Relaxed surfaces of Y2AuS (Cmcm)

Miller indices refer to the conventional cell with roughly a = 4.0 Å, b = 22.7 Å, c = 4.1 Å. A slab's termination, or an adsorbate's site, needn't be the most stable one. Unless it was free, the lattice is the bulk crystal's, which may come from another functional.

A (010) slab with S added as an adsorbate (4 Au, 5 S and 8 Y atoms), relaxed in RPBE with the first 8 atoms held:
17
Lattice="3.9586 4.1801 0 -3.9586 4.1801 0 0 0 24.1139" pbc="T T F"
S 0 1.045 6.313
S 0 5.225 6.313
Y -1.979 3.135 6.73
Y 1.979 3.135 6.73
Y 0 1.045 9.198
Y 0 5.225 9.198
Au -1.979 3.135 9.734
Au 1.979 3.135 9.734
Au -2.113 5.225 11.87
Au 2.113 5.225 11.87
Y 0 3.254 12.494
Y 0 7.197 12.494
S 0 3.412 15.139
S 0 7.039 15.139
Y -2.196 5.225 15.479
Y 2.196 5.225 15.479
S 0 1.045 17.364

A (010) slab (4 Au, 4 S and 8 Y atoms), relaxed in RPBE with the first 8 atoms held:
16
Lattice="3.9586 4.1801 0 -3.9586 4.1801 0 0 0 24.1139" pbc="T T F"
S 0 1.045 6.313
S 0 5.225 6.313
Y -1.979 3.135 6.73
Y 1.979 3.135 6.73
Y 0 1.045 9.198
Y 0 5.225 9.198
Au -1.979 3.135 9.734
Au 1.979 3.135 9.734
Au -1.976 5.225 11.877
Au 1.976 5.225 11.877
Y 0 3.133 12.414
Y 0 7.318 12.414
Y -1.978 5.225 14.883
Y 1.978 5.225 14.883
S 0 3.137 15.296
S 0 7.314 15.296
